Relaxed surfaces of BaThSc2GeOsN (P4/nmm)

Miller indices refer to the conventional cell with roughly a = 4.4 Å, c = 15.7 Å. A slab's termination, or an adsorbate's site, needn't be the most stable one. Unless it was free, the lattice is the bulk crystal's, which may come from another functional.

A (001) slab (2 Ba, 2 Ge, 2 N, 2 Os, 4 Sc and 2 Th atoms), relaxed in r2SCAN:
14
Lattice="4.3961 0 0 0 4.3961 0 0 0 29.0505" pbc="T T F"
Ba 3.297 3.297 7.9
Ge 1.099 1.099 9.02
Sc 3.297 1.099 10.869
Sc 1.099 3.297 10.869
N 3.297 3.297 11.018
Os 1.099 1.099 12.944
Th 3.297 3.297 13.454
Th 1.099 1.099 15.596
Os 3.297 3.297 16.106
N 1.099 1.099 18.032
Sc 3.297 1.099 18.181
Sc 1.099 3.297 18.181
Ge 3.297 3.297 20.031
Ba 1.099 1.099 21.15
